Relaxed surfaces of Zn2PtO4 (Imma)

Miller indices refer to the conventional cell with roughly a = 5.9 Å, b = 6.1 Å, c = 8.7 Å. A slab's termination, or an adsorbate's site, needn't be the most stable one. Unless it was free, the lattice is the bulk crystal's, which may come from another functional.

A (101) slab (48 O, 12 Pt and 24 Zn atoms), relaxed in r2SCAN:
84
Lattice="6.0695 0 0 -0.1207 10.5814 0 0 0 28.8232" pbc="T T F"
Zn 3.034 7.122 7.323
Zn 5.962 5.195 8.311
O 4.367 6.207 8.291
O 2.855 8.711 8.311
Zn 2.991 0.056 8.377
O 1.341 0.847 8.377
O 5.994 3.385 8.4
O 1.551 6.239 8.374
O 4.65 0.934 8.489
O 3.106 3.591 8.486
O -0.068 8.833 8.532
Zn 1.494 2.594 9.291
Pt 4.533 2.642 9.535
Pt 2.989 5.277 9.531
Pt 1.401 7.942 9.543
Pt 5.935 10.572 9.547
Zn 4.46 7.971 9.619
O 5.988 1.719 10.636
O 2.997 1.874 10.642
O 1.605 4.375 10.647
O 4.415 4.382 10.624
O 2.902 7.028 10.62
O -0.049 7.161 10.685
O 1.303 9.61 10.653
O 4.515 9.658 10.714
Zn 3.104 0.08 11.33
Zn 0.053 5.32 11.321
Zn 2.869 3.426 11.933
Zn 5.886 8.799 11.994
Zn 5.797 1.618 12.638
Zn 2.713 6.911 12.674
O 4.224 2.597 13.246
O 2.793 5.053 13.247
O 1.421 2.606 13.308
O 5.949 5.256 13.312
O 1.145 7.899 13.277
O 4.4 7.901 13.311
O 5.779 10.363 13.292
O 2.846 10.541 13.33
Pt 2.85 1.667 14.412
Pt 1.305 4.311 14.404
Zn 4.334 4.307 14.379
Pt 5.825 6.958 14.412
Zn 1.246 9.609 14.444
Pt 4.275 9.605 14.42
O 4.279 0.729 15.515
O 2.734 3.375 15.493
O 5.871 3.554 15.531
O 1.18 6.016 15.512
O 4.435 6.018 15.546
O 5.7 8.66 15.512
O 1.477 0.738 15.577
O 2.787 8.863 15.576
Zn 2.867 7.005 16.149
Zn 5.973 1.717 16.186
Zn 5.763 5.117 16.829
Zn 2.711 10.491 16.89
Zn 2.597 3.255 17.493
Zn 5.526 8.596 17.502
O 1.065 4.258 18.11
O 5.629 6.756 18.138
O 2.704 1.46 18.181
O 5.782 1.616 18.188
O 4.277 4.306 18.17
O 2.678 6.888 18.203
O 1.164 9.535 18.199
O 3.975 9.541 18.177
Zn 1.12 5.945 19.204
Pt 1.168 0.693 19.288
Pt 5.714 3.344 19.276
Pt 4.179 5.974 19.28
Pt 2.591 8.639 19.292
Zn 4.206 0.741 19.532
O 1.051 2.4 20.334
O 5.648 5.084 20.291
O 2.473 10.325 20.337
O 4.359 2.488 20.446
Zn 2.709 3.279 20.446
O 4.029 7.677 20.45
O 5.656 10.531 20.424
O 2.725 5.205 20.512
O 1.213 7.709 20.533
Zn 5.687 8.721 20.512
Zn 2.546 6.794 21.5

A (101) slab (24 O, 6 Pt and 12 Zn atoms), relaxed in r2SCAN with the first 14 atoms held:
42
Lattice="6.0695 0 0 -2.9744 5.2907 0 0 0 28.0994" pbc="T T F"
Zn 1.61 0.834 11.978
Zn 1.817 4.263 12.702
O 1.72 2.415 13.277
O -1.436 2.615 13.301
O -2.689 5.254 13.277
O 0.125 5.253 13.311
Zn 0.185 1.667 14.412
Pt 3.219 1.667 14.412
Pt -1.303 4.313 14.412
O 1.805 0.719 15.523
O 4.719 0.92 15.546
O 0.084 3.372 15.546
O 3.339 3.373 15.512
Zn 1.647 4.363 16.122
Zn 1.497 4.45 7.063
O 4.616 0.722 8.305
Zn -1.418 2.605 8.275
O 0.206 3.559 8.305
O 2.979 3.584 8.405
O 1.469 0.916 8.492
Pt 1.557 2.632 9.521
Pt -2.958 5.289 9.521
Zn 0.066 5.287 9.528
O 0.114 1.708 10.603
O 1.637 4.368 10.613
O 2.947 1.721 10.654
O -1.483 4.524 10.654
Zn 4.47 2.711 11.355
Zn -1.243 2.503 16.887
Zn 1.953 0.633 17.581
O 0.286 1.608 18.13
O 3.522 1.613 18.145
O -1.107 4.075 18.145
O 1.849 4.245 18.118
Pt 4.929 0.664 19.246
Pt 0.41 3.314 19.246
Zn 3.441 3.313 19.456
O -1.009 2.365 20.286
O 1.862 2.551 20.332
O 0.515 5.025 20.282
O -2.738 5.063 20.332
Zn 1.841 0.698 20.479

A (211) slab (40 O, 10 Pt and 20 Zn atoms), relaxed in r2SCAN with the first 25 atoms held:
70
Lattice="6.0695 0 0 2.9709 10.1565 0 0 0 26.8691" pbc="T T F"
O 6.195 2.804 11.122
Pt 4.767 1.452 11.637
O 0.084 0.083 12.181
O 3.339 0.1 12.152
O 4.815 4.974 12.268
O 1.659 5.138 12.384
Zn 4.912 6.872 12.648
Zn 3.28 3.774 12.905
Pt 6.314 3.774 12.905
Zn 7.8 8.852 12.905
Zn 1.647 0.676 13.162
O 4.9 2.409 13.425
O 1.745 2.574 13.542
O 6.475 7.465 13.628
O 3.22 7.448 13.657
Pt 1.792 6.096 14.173
O 3.179 4.726 14.717
O 6.434 4.743 14.688
O 7.91 9.617 14.803
O 4.754 9.782 14.92
Zn 5.036 1.359 15.184
Zn 1.855 3.339 15.44
Pt 3.34 8.417 15.44
Zn 6.375 8.417 15.44
Zn 4.742 5.32 15.697
O 3.177 0.479 6.943
O 7.672 5.801 7.263
O 4.589 5.868 7.42
Zn 4.815 9.719 7.76
Pt 3.056 4.63 7.925
Zn 6.181 4.608 7.878
Zn 7.855 7.559 7.894
Zn 3.973 1.607 8.089
O 1.614 3.352 8.368
O 4.585 3.362 8.42
O 3.429 8.422 8.378
O 6.151 8.23 8.641
Pt 4.689 6.942 9.104
O 3.21 5.644 9.598
O 1.764 0.356 9.712
O 5.993 5.564 9.737
O 4.644 0.503 9.855
Zn 1.781 2.301 10.025
Zn 3.204 9.342 10.324
Zn 4.724 4.132 10.357
Pt 6.216 9.291 10.374
Zn 7.53 6.191 10.708
O 4.775 7.961 10.906
O 7.747 8.093 10.96
O 3.372 2.82 11.078
O 7.986 7.056 15.964
O 6.606 1.965 16.119
O 4.819 7.221 16.086
O 3.343 1.937 16.151
Pt 1.917 0.62 16.691
O 3.484 9.4 17.22
O 6.252 9.402 17.293
O 1.939 4.135 17.445
O 5.04 4.211 17.492
Zn 4.904 0.04 17.847
Zn 7.829 6.08 17.851
Zn 6.528 2.847 18.003
Pt 3.493 2.89 17.974
Zn 4.998 8.037 18
O 2.047 1.609 18.426
O 5.015 1.739 18.567
O 6.132 6.606 18.625
O 3.491 6.99 18.847
Pt 4.516 5.411 18.989
O 3.713 3.876 19.652

A (100) slab (32 O, 8 Pt and 16 Zn atoms), relaxed in r2SCAN:
56
Lattice="6.1295 0 0 0 8.6709 0 0 0 25.9841" pbc="T T F"
Zn 1.532 6.731 7.161
O 1.532 8.669 7.204
O 4.597 8.557 7.259
Pt 3.088 0.001 8.52
Pt 6.107 0.001 8.52
O 0.12 6.569 8.46
O 2.944 6.569 8.46
O 3.171 1.981 8.596
O 6.023 1.981 8.596
Zn 4.597 5.827 8.926
Zn 1.532 2.691 9.056
O 1.532 0.016 9.93
Zn 4.597 2.167 9.943
O 4.597 8.641 9.896
Zn 1.532 6.616 10.061
O 1.532 4.342 10.201
O 4.597 4.353 10.204
Zn 1.532 1.249 11.511
O 3.171 2.333 11.526
O 6.024 2.333 11.526
Pt 0.002 4.348 11.531
Pt 3.063 4.348 11.531
O 0.101 6.374 11.486
O 2.964 6.374 11.486
Zn 4.597 7.448 11.533
O 4.597 4.345 12.861
O 1.532 4.358 12.859
Zn 4.597 2.175 12.978
Zn 1.532 6.511 13.006
O 1.532 0.01 13.124
O 4.597 0.023 13.126
Pt 3.066 0.013 14.453
Pt 6.128 0.013 14.453
O 3.166 2.039 14.499
O 6.029 2.039 14.499
Zn 1.532 3.113 14.451
Zn 4.597 5.584 14.473
O 0.106 6.669 14.458
O 2.959 6.669 14.458
O 1.532 0.018 15.78
O 4.597 0.006 15.783
Zn 4.597 2.281 15.923
Zn 1.532 6.502 16.041
O 1.532 4.305 16.088
O 4.597 4.351 16.054
Zn 4.597 7.027 16.928
Zn 1.532 1.492 17.058
O 0.107 6.316 17.388
O 2.958 6.316 17.388
O 3.185 2.233 17.524
O 6.009 2.233 17.524
Pt 0.023 4.336 17.464
Pt 3.042 4.336 17.464
O 1.532 4.221 18.725
Zn 4.597 2.396 18.823
O 4.597 4.334 18.78
